Relaxed crystal structures

KCr2O4 (P21/m), relaxed in r2SCAN:
{"group": "P2_1/m", "cell": {"a": 5.051, "b": 5.825, "c": 6.482, "beta": 104.14}, "sites": [["K", "2e", 0.7023, 0.25, 0.5038], ["Cr", "2a", 0, 0, 0], ["Cr", "2e", 0.4965, 0.25, -0.0071], ["O", "4f", 0.3843, 0.0018, 0.1595], ["O", "2e", 0.8783, 0.25, 0.1517], ["O", "2e", 0.1168, 0.25, 0.8427]]}

KCr2SbO6 (Cmcm), relaxed in r2SCAN:
{"group": "Cmcm", "cell": {"a": 9.01, "b": 5.194, "c": 12.925}, "sites": [["K", "4c", 0, 0.6361, 0.25], ["Sb", "4a", 0, 0, 0], ["Cr", "8e", 0.332, 0, 0], ["O", "8f", 0, 0.3356, 0.0771], ["O", "16h", 0.165, 0.8331, 0.0785]]}

KCr2SbO6 (P6322), relaxed in r2SCAN:
{"group": "P6_322", "cell": {"a": 4.933, "c": 13.648}, "sites": [["K", "2c", "1/3", "2/3", 0.25], ["Sb", "2a", 0, 0, 0], ["Cr", "4f", "1/3", "2/3", 0.9983], ["O", "12i", 0.3329, -0.0041, 0.0867]]}

KCr2SbO6 (P63/m), relaxed in r2SCAN:
{"group": "P6_3/m", "cell": {"a": 5.193, "c": 12.945}, "sites": [["K", "2c", "1/3", "2/3", 0.25], ["Sb", "2b", 0, 0, 0], ["Cr", "4f", "1/3", "2/3", 0.9961], ["O", "12i", 0.3295, -0.0064, 0.078]]}

KCrSn2O6 (P63/mcm), relaxed in r2SCAN:
{"group": "P6_3/mcm", "cell": {"a": 5.369, "c": 13.008}, "sites": [["K", "2a", 0, 0, 0.25], ["Cr", "2b", 0, 0, 0], ["Sn", "4d", "1/3", "2/3", 0], ["O", "12k", 0.3232, 0, 0.0785]]}

KCr2SbO6 (P63/mcm), relaxed in r2SCAN:
{"group": "P6_3/mcm", "cell": {"a": 5.181, "c": 13.398}, "sites": [["K", "2a", 0, 0, 0.25], ["Sb", "2b", 0, 0, 0], ["Cr", "4d", "1/3", "2/3", 0], ["O", "12k", 0.3312, 0, 0.0762]]}

K3CrO4 (I-42m), relaxed in PBE:
{"group": "I-42m", "cell": {"a": 6.536, "c": 7.154}, "sites": [["Cr", "2a", 0, 0, 0], ["K", "2b", 0, 0, 0.5], ["K", "4d", 0, 0.5, 0.25], ["O", "8i", 0.1545, 0.1545, 0.1333]]}

KCr2SbO6 (P6322), relaxed in r2SCAN:
{"group": "P6_322", "cell": {"a": 5.19, "c": 12.993}, "sites": [["K", "2a", 0, 0, 0], ["Cr", "2b", 0, 0, 0.25], ["Cr", "2c", "1/3", "2/3", 0.25], ["Sb", "2d", "1/3", "2/3", 0.75], ["O", "12i", 0.3333, 0.0011, 0.1722]]}
